Relaxed structures from a DFT study of interstitial Al in ScAl (Pm-3m)

They can include metastable forms and reference structures, such as a clean host or a free molecule. Learned potentials proposed many of the starting structures, and made any amorphous part.

A periodic cell (54 Al and 54 Sc atoms), relaxed in r2SCAN:
108
Lattice="10.111 10.111 0 10.111 0 10.111 10.111 -10.111 0" pbc="T T T"
Al 6.741 -6.741 0
Al 10.111 -6.741 0
Al 3.37 -3.37 0
Al 6.741 -3.37 0
Al 10.111 -3.37 0
Al 13.481 -3.37 0
Al 0 0 0
Al 3.37 0 0
Al 6.741 0 0
Al 10.111 0 0
Al 13.481 0 0
Al 16.852 0 0
Al 3.37 3.37 0
Al 6.741 3.37 0
Al 10.111 3.37 0
Al 13.481 3.37 0
Al 6.741 6.741 0
Al 10.111 6.741 0
Sc 11.796 -8.426 1.685
Sc 8.426 -5.056 1.685
Sc 11.796 -5.056 1.685
Sc 15.167 -5.056 1.685
Sc 5.056 -1.685 1.685
Sc 8.426 -1.685 1.685
Sc 11.796 -1.685 1.685
Sc 15.167 -1.685 1.685
Sc 18.537 -1.685 1.685
Sc 5.056 1.685 1.685
Sc 8.426 1.685 1.685
Sc 11.796 1.685 1.685
Sc 15.167 1.685 1.685
Sc 18.537 1.685 1.685
Sc 8.426 5.056 1.685
Sc 11.796 5.056 1.685
Sc 15.167 5.056 1.685
Sc 11.796 8.426 1.685
Al 10.111 -6.741 3.37
Al 13.481 -6.741 3.37
Al 6.741 -3.37 3.37
Al 10.111 -3.37 3.37
Al 13.481 -3.37 3.37
Al 16.852 -3.37 3.37
Al 3.37 0 3.37
Al 6.741 0 3.37
Al 10.111 0 3.37
Al 13.481 0 3.37
Al 16.852 0 3.37
Al 20.222 0 3.37
Al 6.741 3.37 3.37
Al 10.111 3.37 3.37
Al 13.481 3.37 3.37
Al 16.852 3.37 3.37
Al 10.111 6.741 3.37
Al 13.481 6.741 3.37
Sc 15.167 -8.426 5.056
Sc 11.796 -5.056 5.056
Sc 15.167 -5.056 5.056
Sc 18.537 -5.056 5.056
Sc 8.426 -1.685 5.056
Sc 11.796 -1.685 5.056
Sc 15.167 -1.685 5.056
Sc 18.537 -1.685 5.056
Sc 21.907 -1.685 5.056
Sc 8.426 1.685 5.056
Sc 11.796 1.685 5.056
Sc 15.167 1.685 5.056
Sc 18.537 1.685 5.056
Sc 21.907 1.685 5.056
Sc 11.796 5.056 5.056
Sc 15.167 5.056 5.056
Sc 18.537 5.056 5.056
Sc 15.167 8.426 5.056
Al 13.481 -6.741 6.741
Al 16.852 -6.741 6.741
Al 10.111 -3.37 6.741
Al 13.481 -3.37 6.741
Al 16.852 -3.37 6.741
Al 20.222 -3.37 6.741
Al 6.741 0 6.741
Al 10.111 0 6.741
Al 13.481 0 6.741
Al 16.852 0 6.741
Al 20.222 0 6.741
Al 23.592 0 6.741
Al 10.111 3.37 6.741
Al 13.481 3.37 6.741
Al 16.852 3.37 6.741
Al 20.222 3.37 6.741
Al 13.481 6.741 6.741
Al 16.852 6.741 6.741
Sc 18.537 -8.426 8.426
Sc 15.167 -5.056 8.426
Sc 18.537 -5.056 8.426
Sc 21.907 -5.056 8.426
Sc 11.796 -1.685 8.426
Sc 15.167 -1.685 8.426
Sc 18.537 -1.685 8.426
Sc 21.907 -1.685 8.426
Sc 25.278 -1.685 8.426
Sc 11.796 1.685 8.426
Sc 15.167 1.685 8.426
Sc 18.537 1.685 8.426
Sc 21.907 1.685 8.426
Sc 25.278 1.685 8.426
Sc 15.167 5.056 8.426
Sc 18.537 5.056 8.426
Sc 21.907 5.056 8.426
Sc 18.537 8.426 8.426

A periodic cell (55 Al and 54 Sc atoms), relaxed in r2SCAN:
109
Lattice="10.111 10.111 0 10.111 0 10.111 10.111 -10.111 0" pbc="T T T"
Al 6.74 -3.37 0
Al 10.078 -3.36 0.032
Al 10.11 0.001 0
Al 13.469 0.033 0.032
Al 3.387 3.389 -0.001
Al 6.744 3.367 0.009
Al 13.482 3.371 0
Al 6.723 6.724 0
Al 13.479 6.741 0.052
Al 9.945 -6.767 0.165
Al 16.879 0.166 0.164
Al 19.558 0.666 0.662
Sc 11.848 -8.467 1.641
Sc 18.58 -1.736 1.64
Sc 5.026 1.631 1.63
Sc 8.462 1.649 1.648
Sc 8.48 5.085 1.63
Sc 15.197 -5.086 1.674
Sc 11.791 -5.049 1.679
Sc 5.06 -1.677 1.68
Sc 8.403 -1.691 1.707
Sc 11.817 -1.707 1.692
Sc 15.16 -1.68 1.679
Sc 11.802 1.709 1.708
Sc 11.789 5.05 1.681
Sc 15.172 5.05 1.669
Sc 11.752 8.47 1.737
Sc 8.355 -4.984 1.756
Sc 15.095 1.755 1.755
Sc 18.119 2.105 2.103
Al 13.463 -6.768 3.343
Al 16.879 -3.35 3.342
Al 20.057 0.166 3.341
Al 6.841 3.27 3.27
Al 10.161 -6.741 3.37
Al 10.11 -3.37 3.371
Al 13.56 -3.449 3.381
Al 16.852 -0.05 3.368
Al 3.387 0.001 3.387
Al 6.744 0.01 3.366
Al 10.142 -0.031 3.36
Al 13.48 0 3.37
Al 10.1 3.367 3.367
Al 10.11 6.725 3.386
Al 16.771 6.732 3.449
Al 13.453 6.77 3.351
Al 13.491 3.45 3.45
Al 16.582 3.636 3.64
Sc 15.322 -5.21 4.9
Sc 15.197 -8.437 5.024
Sc 18.547 -5.085 5.024
Sc 11.865 -1.754 4.986
Sc 21.851 -1.629 5.026
Sc 18.552 5.052 5.05
Sc 11.778 -5.05 5.06
Sc 8.429 -1.678 5.05
Sc 15.161 -1.666 5.06
Sc 18.542 -1.679 5.06
Sc 8.48 1.631 5.085
Sc 11.789 1.681 5.051
Sc 15.169 1.666 5.052
Sc 21.902 1.679 5.061
Sc 18.467 1.754 5.126
Sc 11.784 5.088 5.085
Sc 15.134 8.438 5.086
Sc 15.011 5.212 5.21
Al 13.749 -3.638 6.472
Al 13.56 -6.729 6.661
Al 20.221 -6.722 6.723
Al 16.84 -3.448 6.661
Al 20.23 -3.365 6.744
Al 6.722 0 6.724
Al 16.851 0 6.742
Al 23.587 -0.009 6.745
Al 13.477 0.051 6.744
Al 16.771 3.45 6.729
Al 20.221 3.371 6.739
Al 20.17 6.742 6.742
Al 16.879 -6.768 6.759
Al 23.491 -3.269 6.84
Al 10.275 -0.164 6.77
Al 20.19 0.032 6.751
Al 13.452 3.353 6.769
Al 16.869 6.77 6.768
Sc 12.214 -2.105 8.008
Sc 18.579 -8.468 8.373
Sc 15.161 -5.049 8.443
Sc 18.542 -5.049 8.43
Sc 15.236 -1.754 8.357
Sc 18.53 -1.707 8.404
Sc 15.171 1.682 8.432
Sc 18.514 1.708 8.418
Sc 21.929 1.693 8.403
Sc 25.271 1.679 8.43
Sc 21.976 4.984 8.356
Sc 15.135 5.087 8.436
Sc 18.54 5.051 8.431
Sc 21.851 -5.083 8.481
Sc 21.869 -1.648 8.463
Sc 25.306 -1.63 8.481
Sc 11.751 1.739 8.47
Sc 18.484 8.47 8.47
Al 10.775 -0.664 9.446
Al 13.452 -0.163 9.946
Al 20.385 6.768 9.946
Al 16.852 -6.742 10.059
Al 23.588 -3.366 10.102
Al 16.862 -0.03 10.078
Al 20.252 3.361 10.079

A periodic cell (55 Al and 54 Sc atoms), relaxed in r2SCAN:
109
Lattice="10.111 10.111 0 10.111 0 10.111 10.111 -10.111 0" pbc="T T T"
Al 9.296 -9.296 0
Al 6.761 -6.761 -0.001
Al 9.914 -6.775 0
Al 3.349 -3.348 0
Al 6.762 -3.348 0
Al 10.066 -3.337 0
Al 13.425 -3.314 0
Al 3.335 -0.196 -0.001
Al 6.773 -0.044 -0.001
Al 10.111 0.001 -0.001
Al 13.448 0.045 -0.001
Al 16.886 0.197 -0.001
Al 3.27 3.272 -0.001
Al 6.795 3.316 -0.001
Al 10.155 3.339 -0.001
Al 13.459 3.349 -0.001
Al 6.839 6.841 0
Al 10.307 6.776 -0.001
Sc 11.618 -8.602 1.622
Sc 11.746 -5.08 1.63
Sc 15.166 -5.055 1.595
Sc 15.191 -1.635 1.63
Sc 18.714 -1.507 1.622
Sc 5.03 1.637 1.63
Sc 8.475 5.081 1.63
Sc 15.166 5.056 1.605
Sc 8.385 -5.012 1.728
Sc 5.098 -1.724 1.727
Sc 8.409 -1.701 1.739
Sc 11.757 -1.646 1.688
Sc 8.464 1.647 1.687
Sc 11.812 1.703 1.739
Sc 15.123 1.726 1.727
Sc 11.835 5.014 1.728
Sc 18.278 1.944 2.058
Sc 12.053 8.169 2.057
Al 13.397 -6.824 3.243
Al 13.457 -3.346 3.243
Al 16.935 -3.285 3.243
Al 6.764 3.347 3.243
Al 13.516 -10.042 3.424
Al 10.178 -6.705 3.424
Al 10.121 -3.399 3.384
Al 20.153 -3.405 3.424
Al 16.816 -0.067 3.424
Al 6.71 0.012 3.384
Al 10.11 0.001 3.427
Al 13.511 -0.01 3.384
Al 10.1 3.401 3.384
Al 13.583 3.473 3.449
Al 16.749 6.639 3.449
Al 20.221 0.001 3.479
Al 16.649 3.573 3.514
Al 13.683 6.54 3.514
Sc 15.166 -5.055 4.756
Sc 15.195 -8.396 5.037
Sc 18.507 -5.083 5.037
Sc 11.825 -5.026 5.037
Sc 8.395 -1.715 5.017
Sc 11.832 -1.721 5.021
Sc 15.137 -1.714 5.037
Sc 8.389 1.722 5.021
Sc 11.826 1.716 5.017
Sc 18.506 -1.715 5.093
Sc 21.943 -1.72 5.089
Sc 15.195 1.716 5.073
Sc 18.5 1.722 5.089
Sc 21.937 1.716 5.093
Sc 18.507 5.028 5.073
Sc 11.825 5.085 5.073
Sc 15.137 8.397 5.073
Sc 15.166 5.057 5.354
Al 16.649 -6.538 6.597
Al 13.683 -3.572 6.596
Al 10.111 0.001 6.631
Al 13.583 -6.638 6.661
Al 16.749 -3.472 6.661
Al 20.232 -3.399 6.726
Al 16.821 0.011 6.727
Al 20.221 0.001 6.683
Al 23.622 -0.01 6.727
Al 13.516 0.069 6.687
Al 10.178 3.407 6.687
Al 20.211 3.401 6.726
Al 20.153 6.706 6.687
Al 16.816 10.044 6.687
Al 23.568 -3.346 6.867
Al 13.397 3.287 6.867
Al 16.875 3.348 6.868
Al 16.935 6.826 6.867
Sc 18.278 -8.167 8.053
Sc 12.054 -1.942 8.052
Sc 18.496 -5.012 8.383
Sc 15.209 -1.724 8.383
Sc 18.52 -1.701 8.371
Sc 21.868 -1.646 8.423
Sc 18.575 1.647 8.423
Sc 21.923 1.703 8.371
Sc 25.234 1.726 8.383
Sc 21.947 5.013 8.383
Sc 15.166 -5.055 8.505
Sc 21.857 -5.079 8.48
Sc 25.302 -1.635 8.48
Sc 11.618 1.509 8.488
Sc 15.141 1.637 8.48
Sc 15.166 5.057 8.515
Sc 18.586 5.081 8.48
Sc 18.714 8.604 8.488
Al 10.924 -0.813 10.11

A periodic cell (55 Al and 54 Sc atoms), relaxed in r2SCAN:
109
Lattice="10.111 10.111 0 10.111 0 10.111 10.111 -10.111 0" pbc="T T T"
Al 10.111 -6.721 0.023
Al 10.102 -3.367 0
Al 3.388 0 0.023
Al 6.744 -0.009 0
Al 13.482 0 0.005
Al 16.855 0.051 0.003
Al 10.111 3.371 0.006
Al 13.56 3.449 0.017
Al 10.163 6.743 0.002
Al 13.493 -3.451 0.085
Al 6.66 3.382 0.085
Al 16.579 -3.643 0.274
Sc 15.32 5.211 1.538
Sc 11.865 1.753 1.619
Sc 11.74 -8.482 1.661
Sc 11.784 -5.085 1.722
Sc 8.436 -5.023 1.66
Sc 5.087 -1.674 1.659
Sc 11.79 -1.681 1.683
Sc 15.173 -1.668 1.684
Sc 8.479 -1.632 1.717
Sc 5.026 1.673 1.722
Sc 8.43 1.679 1.684
Sc 15.162 1.668 1.694
Sc 18.543 1.682 1.695
Sc 8.444 5.061 1.684
Sc 11.78 5.051 1.695
Sc 11.792 8.432 1.695
Sc 15.008 -5.214 1.847
Sc 18.465 -1.757 1.762
Al 13.747 3.636 3.108
Al 16.842 3.449 3.297
Al 13.56 6.732 3.297
Al 16.77 -3.452 3.365
Al 10.11 -3.385 3.359
Al 20.223 -3.371 3.376
Al 6.769 -3.341 3.396
Al 13.455 -3.35 3.402
Al 13.481 -0.053 3.375
Al 6.725 -0.001 3.359
Al 16.852 0 3.375
Al 20.188 -0.033 3.385
Al 23.588 0.009 3.379
Al 10.273 0.162 3.403
Al 6.761 3.344 3.403
Al 10.058 3.369 3.375
Al 20.231 3.366 3.38
Al 13.378 -6.844 3.476
Sc 12.211 2.099 4.64
Sc 21.929 -1.691 5.038
Sc 8.469 -1.641 5.012
Sc 18.53 1.707 5.038
Sc 15.236 1.754 4.99
Sc 11.866 5.124 4.99
Sc 15.196 -8.48 5.115
Sc 15.133 -5.088 5.071
Sc 11.742 -5.025 5.115
Sc 18.541 -5.05 5.067
Sc 11.754 -1.738 5.104
Sc 15.173 -1.68 5.067
Sc 18.514 -1.709 5.054
Sc 8.373 1.642 5.105
Sc 21.868 1.645 5.097
Sc 15.16 5.05 5.076
Sc 18.544 5.05 5.065
Sc 15.161 8.433 5.065
Al 10.772 0.66 6.082
Al 13.452 0.165 6.58
Al 10.277 3.341 6.58
Al 16.834 -6.722 6.745
Al 13.499 -3.387 6.746
Al 20.255 -3.359 6.714
Al 23.592 -3.371 6.744
Al 16.863 0.033 6.714
Al 20.22 -0.001 6.747
Al 16.851 3.37 6.744
Al 23.586 3.364 6.736
Al 16.851 6.74 6.694
Al 16.853 -3.369 6.755
Al 23.583 -0.031 6.778
Al 13.477 3.366 6.795
Al 20.192 3.359 6.777
Al 20.058 6.769 6.912
Al 16.878 9.947 6.912
Al 9.444 -0.664 7.416
Sc 18.58 -8.371 8.388
Sc 18.593 -5.084 8.375
Sc 21.902 -5.051 8.426
Sc 15.195 -5.026 8.419
Sc 18.572 -1.65 8.394
Sc 11.848 -1.641 8.388
Sc 15.137 -1.629 8.375
Sc 15.171 1.68 8.426
Sc 21.929 1.707 8.439
Sc 25.272 1.682 8.425
Sc 21.904 5.05 8.424
Sc 15.169 5.058 8.411
Sc 25.206 -1.756 8.5
Sc 21.915 -1.708 8.453
Sc 11.75 1.64 8.484
Sc 18.514 1.693 8.453
Sc 18.467 4.984 8.5
Sc 18.115 8.002 8.851
Al 16.949 -3.272 10.014
Al 16.879 -6.756 10.089
Al 13.464 -3.342 10.088
Al 20.252 0.03 10.105
Al 13.452 3.341 10.099
Al 20.053 9.944 10.089

A periodic cell (55 Al and 54 Sc atoms), relaxed in r2SCAN:
109
Lattice="10.111 10.111 0 10.111 0 10.111 10.111 -10.111 0" pbc="T T T"
Al 10.11 -3.336 0.044
Al 3.478 0.003 0.003
Al 6.682 0.002 0.001
Al 10.11 0.001 0
Al 13.539 0 -0.001
Al 6.726 3.4 0.01
Al 13.495 3.401 0.01
Al 16.798 -3.405 0.069
Al 13.535 6.705 0.069
Al 10.114 -6.774 0.196
Al 10.115 -9.296 0.814
Sc 18.598 -1.505 1.509
Sc 11.733 8.602 1.506
Sc 8.422 1.647 1.647
Sc 11.798 1.646 1.646
Sc 8.48 5.08 1.635
Sc 11.74 5.08 1.635
Sc 15.183 -5.083 1.714
Sc 8.383 -5.012 1.724
Sc 11.838 -5.01 1.725
Sc 5.092 -1.714 1.716
Sc 8.37 -1.701 1.702
Sc 11.85 -1.701 1.702
Sc 15.128 -1.714 1.716
Sc 5.089 1.724 1.723
Sc 15.133 1.721 1.721
Sc 15.149 5.026 1.715
Sc 12.17 -8.164 1.945
Sc 18.166 1.943 1.941
Al 10.111 -6.761 3.349
Al 10.11 -3.347 3.348
Al 16.979 -3.286 3.285
Al 10.109 -0.044 3.338
Al 20.224 0.199 3.335
Al 6.867 3.349 3.348
Al 10.111 3.316 3.315
Al 13.353 3.347 3.346
Al 10.11 6.84 3.271
Al 13.353 6.824 3.285
Al 16.797 -0.066 3.406
Al 6.726 0.012 3.4
Al 13.495 0.011 3.401
Al 13.533 10.046 3.405
Al 13.559 -3.471 3.473
Al 16.772 6.639 3.472
Al 13.626 -6.536 3.574
Al 16.708 3.571 3.571
Sc 15.184 -8.396 5.028
Sc 8.381 -1.725 5.012
Sc 11.837 -1.724 5.013
Sc 18.592 -1.634 5.029
Sc 21.852 -1.635 5.03
Sc 15.147 1.716 5.027
Sc 11.715 -5.055 5.056
Sc 15.465 -5.053 5.057
Sc 18.626 -5.054 5.056
Sc 15.185 -1.715 5.084
Sc 8.479 1.637 5.08
Sc 11.74 1.636 5.081
Sc 18.494 1.725 5.097
Sc 21.95 1.726 5.099
Sc 11.706 5.056 5.055
Sc 14.867 5.055 5.054
Sc 18.616 5.056 5.055
Sc 15.148 8.398 5.083
Al 13.623 -3.57 6.539
Al 16.706 6.539 6.537
Al 13.56 -6.637 6.639
Al 16.772 3.472 6.638
Al 16.798 -10.044 6.705
Al 16.837 -0.01 6.71
Al 23.606 -0.01 6.71
Al 13.535 0.068 6.704
Al 16.979 -6.823 6.825
Al 20.221 -6.839 6.84
Al 10.109 -3.349 6.762
Al 16.979 -3.345 6.765
Al 20.221 -3.314 6.796
Al 23.465 -3.346 6.763
Al 10.107 -0.197 6.776
Al 20.222 0.045 6.772
Al 13.353 3.287 6.825
Al 20.221 3.348 6.762
Sc 12.166 -1.942 8.17
Sc 18.162 8.167 8.167
Sc 15.183 -5.025 8.396
Sc 15.198 -1.72 8.391
Sc 25.243 -1.722 8.389
Sc 15.203 1.716 8.395
Sc 18.481 1.702 8.408
Sc 21.961 1.702 8.409
Sc 25.239 1.716 8.394
Sc 18.493 5.012 8.385
Sc 21.948 5.013 8.386
Sc 15.149 5.085 8.396
Sc 18.591 -5.079 8.476
Sc 21.852 -5.078 8.475
Sc 18.533 -1.644 8.465
Sc 21.909 -1.646 8.464
Sc 18.598 -8.601 8.605
Sc 11.733 1.507 8.601
Al 20.217 9.298 9.296
Al 20.218 6.776 9.914
Al 16.796 -6.704 10.042
Al 13.533 3.406 10.042
Al 16.837 -3.399 10.1
Al 23.606 -3.399 10.1
Al 26.852 0 10.109
Al 20.221 3.337 10.066

A periodic cell (55 Al and 54 Sc atoms), relaxed in r2SCAN:
109
Lattice="10.111 10.111 0 10.111 0 10.111 10.111 -10.111 0" pbc="T T T"
Al 10.202 -6.837 0.001
Al 6.634 -3.27 0
Al 10.16 -3.314 0.001
Al 13.52 -3.337 0
Al 16.823 -3.346 0
Al 2.549 -0.813 0.005
Al 10.138 0.046 0
Al 13.475 0.002 0.001
Al 16.813 -0.044 0.002
Al 10.128 3.349 0
Al 13.43 3.338 0.001
Al 16.79 3.316 0
Al 6.714 3.35 -0.001
Al 10.129 6.765 0.002
Al 13.278 6.777 0.003
Al 10.139 9.914 0.004
Sc 11.967 -8.599 1.623
Sc 8.419 -5.053 1.597
Sc 11.84 -5.079 1.631
Sc 8.395 -1.634 1.63
Sc 4.873 -1.506 1.623
Sc 18.555 1.638 1.631
Sc 8.42 5.057 1.604
Sc 15.111 5.081 1.631
Sc 15.2 -5.013 1.727
Sc 15.177 -1.701 1.741
Sc 18.488 -1.725 1.73
Sc 11.829 -1.645 1.689
Sc 15.122 1.648 1.689
Sc 8.462 1.726 1.728
Sc 11.773 1.703 1.742
Sc 11.749 5.014 1.73
Sc 5.307 1.944 2.058
Sc 11.532 8.169 2.063
Al 10.188 -6.822 3.244
Al 6.65 -3.285 3.243
Al 10.129 -3.345 3.243
Al 16.823 3.349 3.244
Al 13.408 -6.704 3.425
Al 13.465 -3.401 3.385
Al 6.77 -0.067 3.424
Al 10.074 -0.009 3.386
Al 13.476 0.003 3.429
Al 16.875 0.011 3.385
Al 20.18 0.069 3.424
Al 13.486 3.401 3.386
Al 13.543 6.705 3.424
Al 17.048 -6.538 3.513
Al 20.012 -3.574 3.517
Al 16.947 -3.473 3.45
Al 23.585 0.001 3.479
Al 10.001 3.474 3.451
Sc 18.531 5.059 4.758
Sc 11.761 -5.026 5.037
Sc 8.448 -1.714 5.038
Sc 11.755 -1.72 5.022
Sc 15.191 -1.714 5.018
Sc 11.759 1.717 5.019
Sc 15.198 1.723 5.023
Sc 18.502 1.716 5.039
Sc 15.19 5.027 5.04
Sc 15.197 -8.389 5.089
Sc 15.191 -5.085 5.074
Sc 18.559 -1.714 5.074
Sc 21.865 -1.721 5.09
Sc 8.39 1.716 5.075
Sc 21.87 1.717 5.093
Sc 11.761 5.085 5.075
Sc 15.19 8.397 5.093
Sc 18.528 -5.056 5.356
Al 13.477 0.004 6.633
Al 17.05 3.575 6.598
Al 20.016 6.542 6.597
Al 13.486 -6.71 6.727
Al 13.543 -3.406 6.686
Al 16.88 -0.067 6.688
Al 6.765 0.011 6.728
Al 20.186 -0.01 6.727
Al 23.586 0.001 6.683
Al 10.068 0.068 6.687
Al 13.407 3.406 6.69
Al 20.114 3.474 6.662
Al 16.947 6.641 6.663
Al 13.465 6.712 6.728
Al 16.821 -6.765 6.87
Al 16.76 -3.285 6.869
Al 20.238 -3.346 6.869
Al 10.188 3.288 6.869
Sc 11.534 -1.941 8.055
Sc 15.419 1.945 8.052
Sc 25.288 -1.7 8.372
Sc 21.94 -1.646 8.424
Sc 25.232 1.647 8.424
Sc 18.574 1.726 8.383
Sc 21.884 1.703 8.371
Sc 21.861 5.014 8.383
Sc 15.201 5.1 8.384
Sc 18.489 8.387 8.384
Sc 18.555 -8.475 8.482
Sc 18.53 -5.054 8.516
Sc 21.95 -5.079 8.481
Sc 15.11 -5.03 8.482
Sc 18.506 -1.635 8.481
Sc 14.981 -1.509 8.489
Sc 11.964 1.507 8.49
Sc 18.532 5.059 8.507
Al 16.81 0.197 10.11
Al 14.289 0.816 10.108
Al 13.671 3.337 10.109
